Relaxed structures: I-42d MgGeP2(001) on I4/mmm Sr2TiO4(001)

1 cell of MgGeP2(001) on 2 of Sr2TiO4(001), with [100] along [1-10]; the film is strained by −4.5% and −4.5% in the plane and +5.9% along its normal. The learned potential PET-MAD placed the film on the substrate, for up to three pairs of terminations. DFT then relaxed up to 6 Å on each side of the interface, with the rest of the substrate held and the rest of the film rigid, and the same atoms of each slab alone.

The interface (7 Ge, 7 Mg, 24 O, 14 P, 12 Sr and 6 Ti atoms), relaxed in r2SCAN+rVV10:
70
Lattice="3.8813 3.8813 0 -3.8813 3.8813 0 0 0 50.4" pbc="T T F"
O -0.007 3.88 6.593
O 3.875 3.88 6.593
Sr -1.936 1.946 6.759
Sr 1.946 1.946 6.759
Ti 0.002 0.004 8.533
O -0.003 1.942 8.545
O -1.944 3.883 8.546
Ti 0.002 3.885 8.533
O 1.937 3.882 8.546
O -0.003 5.823 8.545
Sr -1.939 1.944 10.391
Sr 1.942 1.944 10.391
O -0.005 3.882 10.546
O 3.876 3.882 10.546
O -1.941 1.941 12.859
O 1.941 1.941 12.859
Sr 0 0 13.017
Sr 0 3.881 13.017
Ti -1.941 1.941 14.848
O 0 1.941 14.848
Ti 1.941 1.941 14.848
O -1.941 3.881 14.848
O 1.941 3.881 14.848
O 0 5.822 14.848
Sr 0 0 16.679
Sr 0 3.881 16.679
O -1.941 1.941 16.838
O 1.941 1.941 16.838
O 0.035 3.811 19.132
O -0.013 0.073 19.163
Sr -1.923 1.925 19.305
Sr 1.924 1.95 19.316
Ti -0.025 3.879 21.047
O 0.016 5.824 21.044
O -1.933 3.887 21.084
O -0.008 1.944 21.241
Ti -3.873 3.874 21.154
O 1.949 3.858 21.172
O -0.036 4.062 23.035
Sr 1.859 5.719 22.964
Sr 1.955 1.988 23.068
O -3.77 3.774 23.177
P -0.436 3.494 24.619
Mg -3.574 4.085 25.262
Ge 1.433 4.069 25.857
P 0.927 6.064 26.945
P 1.149 2.068 26.981
Mg -0.913 2.128 28.386
Ge -0.895 5.927 28.406
P 3.077 3.927 29.781
P -0.959 4.122 29.836
Ge -2.825 4.032 31.203
Mg 1.056 4.032 31.2
P 0.949 1.99 32.601
P 1.16 6.072 32.602
Ge -0.885 2.092 34.006
Mg -0.886 5.973 34.001
P -0.782 3.929 35.404
P 2.894 4.134 35.405
Mg -2.825 4.032 36.804
Ge 1.056 4.032 36.807
P 1.147 2.179 38.186
P 1.009 5.877 38.227
Ge -0.888 5.996 39.548
Mg -0.829 1.999 39.686
P -0.919 4.163 40.944
P 2.969 3.832 41.154
Ge -2.732 3.522 42.148
Mg 0.877 4.215 42.714
P -1.932 2.364 43.803

The strained slab of I-42d MgGeP2(001) alone (7 Ge, 7 Mg and 14 P atoms), relaxed in r2SCAN+rVV10:
28
Lattice="3.8813 3.8813 0 -3.8813 3.8813 0 0 0 33.6" pbc="T T F"
P -0.633 3.049 7.083
Mg -2.676 4.242 8.059
Ge 0.566 3.918 8.663
P 0.837 5.992 9.627
P 1.194 2.112 9.878
Mg -0.991 2.036 11.088
Ge -0.85 5.968 11.262
P 3.097 3.943 12.611
P -0.965 4.064 12.576
Ge -2.816 4.029 13.999
Mg 1.065 4.029 13.996
P 0.959 1.988 15.397
P 1.169 6.069 15.398
Ge -0.876 2.089 16.802
Mg -0.877 5.97 16.797
P -0.773 3.926 18.2
P 2.903 4.131 18.201
Mg -2.816 4.029 19.6
Ge 1.065 4.029 19.603
P 1.157 2.176 20.982
P 1.018 5.875 21.023
Ge -0.879 5.993 22.344
Mg -0.819 1.996 22.482
P -0.909 4.16 23.74
P 2.979 3.829 23.95
Ge -2.723 3.519 24.944
Mg 0.886 4.212 25.51
P -1.923 2.361 26.599
